Relaxed surfaces of BaSr3Ag4Bi4 (P-3m1)

Miller indices refer to the conventional cell with roughly a = 4.9 Å, c = 17.4 Å. A slab's termination, or an adsorbate's site, needn't be the most stable one. Unless it was free, the lattice is the bulk crystal's, which may come from another functional.

A (10-14) slab (16 Ag, 4 Ba, 16 Bi and 12 Sr atoms), relaxed in r2SCAN+rVV10:
48
Lattice="4.899 0 0 0 24.3497 0 0 0 26.0764" pbc="T T F"
Bi 0 12.88 7.854
Bi 0 0.86 7.983
Ba 2.45 15.472 8.26
Sr 2.45 3.275 8.411
Sr 0 9.512 8.492
Sr 0 21.837 8.598
Bi 0 5.87 8.682
Bi 0 18.211 8.696
Ag 2.45 7.274 8.942
Ag 2.45 11.913 8.881
Ag 2.45 19.59 8.94
Ag 2.45 24.274 9.066
Ag 0 3.879 10.758
Bi 2.45 9.718 10.862
Ag 0 16.31 10.86
Bi 2.45 22.047 10.964
Sr 0 0.385 11.441
Ba 0 12.536 11.444
Sr 2.45 6.211 11.783
Sr 2.45 18.559 11.791
Bi 2.45 2.86 11.929
Bi 2.45 15.158 11.903
Ag 0 8.735 11.955
Ag 0 21.211 12.128
Ag 2.45 0.875 13.948
Ag 2.45 13.351 14.121
Bi 0 19.227 14.148
Bi 0 6.929 14.174
Sr 0 3.527 14.286
Sr 0 15.876 14.293
Ba 2.45 9.55 14.633
Sr 2.45 21.701 14.636
Bi 0 0.039 15.112
Ag 2.45 5.776 15.216
Bi 0 12.369 15.214
Ag 2.45 18.208 15.318
Ag 0 22.162 17.011
Ag 0 2.496 17.136
Ag 0 14.812 17.135
Ag 0 10.173 17.196
Bi 2.45 3.875 17.381
Bi 2.45 16.216 17.395
Sr 2.45 0.249 17.478
Sr 2.45 12.574 17.584
Sr 0 18.811 17.666
Ba 0 6.614 17.816
Bi 2.45 21.226 18.093
Bi 2.45 9.206 18.222

A (10-12) slab (24 Ag, 6 Ba, 24 Bi and 18 Sr atoms), relaxed in r2SCAN+rVV10 with the first 28 atoms held:
72
Lattice="9.7981 0 0 0 19.4139 0 0 0 27.3223" pbc="T T F"
Sr 2.45 9.848 11.716
Sr 7.349 9.848 11.716
Sr 0 0.294 11.79
Sr 4.899 0.294 11.79
Ag 0 7.265 12.033
Ag 4.899 7.265 12.033
Ag 2.45 17.322 12.203
Ag 7.349 17.322 12.203
Bi 2.45 6.7 13.331
Bi 7.349 6.7 13.331
Bi 0 16.519 13.385
Bi 4.899 16.519 13.385
Sr 0 4.144 13.661
Sr 4.899 4.144 13.661
Ba 2.45 13.851 13.661
Ba 7.349 13.851 13.661
Bi 0 11.183 13.937
Bi 4.899 11.183 13.937
Bi 2.45 1.588 13.992
Bi 7.349 1.588 13.992
Ag 2.45 10.38 15.119
Ag 7.349 10.38 15.119
Ag 0 1.023 15.289
Ag 4.899 1.023 15.289
Sr 0 7.994 15.532
Sr 4.899 7.994 15.532
Sr 2.45 17.854 15.606
Sr 7.349 17.854 15.606
Sr 7.024 1.865 8.402
Sr 0.14 11.421 8.41
Ag 7.284 8.998 8.725
Ag 0.274 0.344 8.863
Ag 4.115 10.937 9.206
Ag 3.061 1.496 9.291
Bi 4.697 8.235 9.292
Bi 0.119 8.356 9.383
Bi 2.622 18.194 9.421
Bi 7.442 18.351 9.503
Bi 9.745 3.288 9.817
Ba 5.055 15.719 9.835
Sr 2.342 5.886 9.894
Bi 7.426 12.977 9.919
Ba 0.028 15.846 9.865
Sr 7.378 5.979 9.967
Bi 2.508 13.163 9.97
Bi 4.834 3.602 10.134
Ag 5.009 12.423 11.371
Ag 0.04 12.462 11.409
Ag 7.373 2.891 11.47
Ag 2.291 2.956 11.522
Ag 7.507 5.332 15.8
Ag 2.425 5.397 15.853
Ag 9.759 15.24 15.914
Ag 4.789 15.279 15.951
Bi 4.964 4.685 17.189
Sr 2.42 2.309 17.356
Sr 7.456 2.402 17.428
Bi 7.29 14.538 17.352
Bi 2.372 14.724 17.403
Bi 0.053 4.999 17.505
Ba 9.77 11.855 17.457
Ba 4.743 11.983 17.487
Bi 2.356 9.35 17.819
Bi 7.176 9.508 17.901
Bi 9.679 19.346 17.939
Bi 5.101 0.053 18.03
Ag 6.737 6.791 18.031
Ag 5.683 16.765 18.116
Ag 9.524 7.943 18.459
Ag 2.514 18.704 18.597
Sr 2.774 6.423 18.921
Sr 9.659 16.281 18.913

A (01-14) slab (16 Ag, 4 Ba, 16 Bi and 12 Sr atoms), relaxed in r2SCAN+rVV10 with the first 24 atoms held:
48
Lattice="4.899 0 0 0 24.3497 0 0 0 26.3629" pbc="T T F"
Ag 0 5.725 10.942
Bi 2.45 11.616 11.133
Ag 0 17.62 11.214
Bi 2.45 23.701 11.221
Sr 0 9.105 11.601
Ba 2.45 2.957 11.66
Sr 2.45 15.132 11.66
Sr 0 21.158 11.719
Bi 2.45 6.563 12.1
Ag 0 12.644 12.106
Bi 2.45 18.648 12.187
Ag 0 0.189 12.378
Ag 2.45 8.682 13.985
Bi 0 14.573 14.176
Bi 0 2.308 14.263
Ag 2.45 20.577 14.257
Sr 2.45 12.062 14.643
Ba 0 5.914 14.703
Sr 0 18.089 14.703
Sr 2.45 24.115 14.762
Bi 0 9.52 15.142
Ag 2.45 15.601 15.149
Bi 0 21.605 15.23
Ag 2.45 3.146 15.42
Ag 2.45 2.911 8.076
Bi 0 8.714 8.059
Bi 0 20.718 8.175
Sr 2.45 6.394 8.56
Ag 2.45 14.581 8.574
Sr 2.45 18.384 8.679
Ba 0 24.23 8.729
Sr 0 12.098 8.755
Bi 0 15.777 8.905
Bi 0 3.612 8.961
Ag 2.45 9.657 9.073
Ag 2.45 21.606 9.281
Ag 0 11.615 17.082
Ag 0 23.563 17.29
Bi 2.45 5.259 17.402
Bi 2.45 17.444 17.458
Ba 2.45 8.99 17.634
Sr 2.45 21.122 17.608
Sr 0 14.836 17.684
Sr 0 2.477 17.803
Ag 0 18.64 17.789
Bi 2.45 12.503 18.187
Bi 2.45 0.157 18.304
Ag 0 5.96 18.287
